Relaxed structures: Mo(110) on SrO(001) (rock salt structure)

The metal film is strained to fit the substrate, and the learned potential PET-MAD placed it. DFT then relaxed the substrate's upper half and the film's two nearest planes, with the rest of the film rigid.

The substrate's slab alone (32 O and 32 Sr atoms), relaxed in r2SCAN+rVV10:
64
Lattice="3.6347 7.2695 0 -10.9042 7.2695 0 0 0 28.411" pbc="T T F"
Sr 0 -0.001 5.5
Sr -3.635 3.634 5.5
Sr 0 3.634 5.5
Sr -7.27 7.269 5.5
Sr -3.635 7.269 5.5
Sr 0 7.269 5.5
Sr -7.27 10.903 5.5
Sr -3.635 10.903 5.5
O -1.817 1.817 5.555
O -5.452 5.451 5.555
O -1.817 5.451 5.555
O 1.817 5.451 5.555
O -9.087 9.086 5.555
O -5.452 9.086 5.555
O -1.817 9.086 5.555
O -5.452 12.721 5.555
O 0 0 8.036
Sr -1.817 1.817 8.036
O -3.635 3.635 8.036
O 0 3.635 8.036
Sr -5.452 5.452 8.036
Sr -1.817 5.452 8.036
Sr 1.817 5.452 8.036
O -7.269 7.27 8.036
O -3.635 7.27 8.036
O 0 7.27 8.036
Sr -9.087 9.087 8.036
Sr -5.452 9.087 8.036
Sr -1.817 9.087 8.036
O -7.269 10.904 8.036
O -3.635 10.904 8.036
Sr -5.452 12.722 8.036
Sr 0 0 10.616
O -1.817 1.817 10.644
Sr -3.635 3.634 10.616
Sr 0 3.634 10.616
O -5.452 5.452 10.644
O -1.817 5.452 10.644
O 1.817 5.452 10.644
Sr -7.27 7.269 10.616
Sr -3.635 7.269 10.616
Sr 0 7.269 10.616
O -9.087 9.086 10.644
O -5.452 9.086 10.644
O -1.817 9.086 10.644
Sr -7.27 10.904 10.616
Sr -3.635 10.904 10.616
O -5.452 12.721 10.644
O 0 0 13.1
O -3.635 3.634 13.1
O 0 3.634 13.1
O -7.269 7.269 13.1
O -3.635 7.269 13.1
O 0 7.269 13.1
O -7.269 10.904 13.1
O -3.635 10.904 13.1
Sr -1.817 1.817 13.16
Sr -5.452 5.452 13.16
Sr -1.817 5.452 13.16
Sr 1.817 5.452 13.16
Sr -9.087 9.086 13.16
Sr -5.452 9.086 13.16
Sr -1.817 9.086 13.16
Sr -5.452 12.721 13.16

The strained film alone (60 Mo atoms), relaxed in r2SCAN+rVV10:
60
Lattice="3.6347 7.2695 0 -10.9042 7.2695 0 0 0 28.411" pbc="T T F"
Mo -1.242 1.385 15.506
Mo -3.181 3.324 15.506
Mo -0.031 3.808 15.506
Mo -5.119 5.262 15.506
Mo -1.969 5.747 15.506
Mo 1.181 6.231 15.506
Mo -7.058 7.201 15.506
Mo -3.908 7.685 15.506
Mo -0.758 8.17 15.506
Mo -8.996 9.139 15.506
Mo -5.846 9.624 15.506
Mo -2.696 10.108 15.506
Mo -7.785 11.562 15.506
Mo -4.635 12.047 15.506
Mo -6.573 13.985 15.506
Mo 0.33 1.628 17.639
Mo -1.609 3.567 17.639
Mo 1.541 4.051 17.639
Mo -6.697 5.021 17.639
Mo -3.547 5.505 17.639
Mo -0.397 5.99 17.639
Mo 2.753 6.475 17.639
Mo -8.636 6.959 17.639
Mo -5.486 7.444 17.639
Mo -2.336 7.928 17.639
Mo 0.815 8.413 17.639
Mo -7.424 9.382 17.639
Mo -4.274 9.867 17.639
Mo -1.124 10.352 17.639
Mo -6.213 11.806 17.639
Mo -1.248 1.388 19.884
Mo -3.187 3.327 19.884
Mo -0.036 3.812 19.884
Mo -5.125 5.266 19.884
Mo -1.975 5.75 19.884
Mo 1.175 6.235 19.884
Mo -7.064 7.204 19.884
Mo -3.913 7.689 19.884
Mo -0.763 8.173 19.884
Mo -9.002 9.143 19.884
Mo -5.852 9.627 19.884
Mo -2.702 10.112 19.884
Mo -7.791 11.566 19.884
Mo -4.64 12.05 19.884
Mo -6.579 13.989 19.884
Mo 0.327 1.631 22.107
Mo -1.611 3.569 22.107
Mo 1.539 4.054 22.107
Mo -6.7 5.023 22.107
Mo -3.55 5.508 22.107
Mo -0.4 5.992 22.107
Mo 2.75 6.477 22.107
Mo -8.639 6.962 22.107
Mo -5.489 7.446 22.107
Mo -2.338 7.931 22.107
Mo 0.812 8.415 22.107
Mo -7.427 9.385 22.107
Mo -4.277 9.869 22.107
Mo -1.127 10.354 22.107
Mo -6.215 11.808 22.107
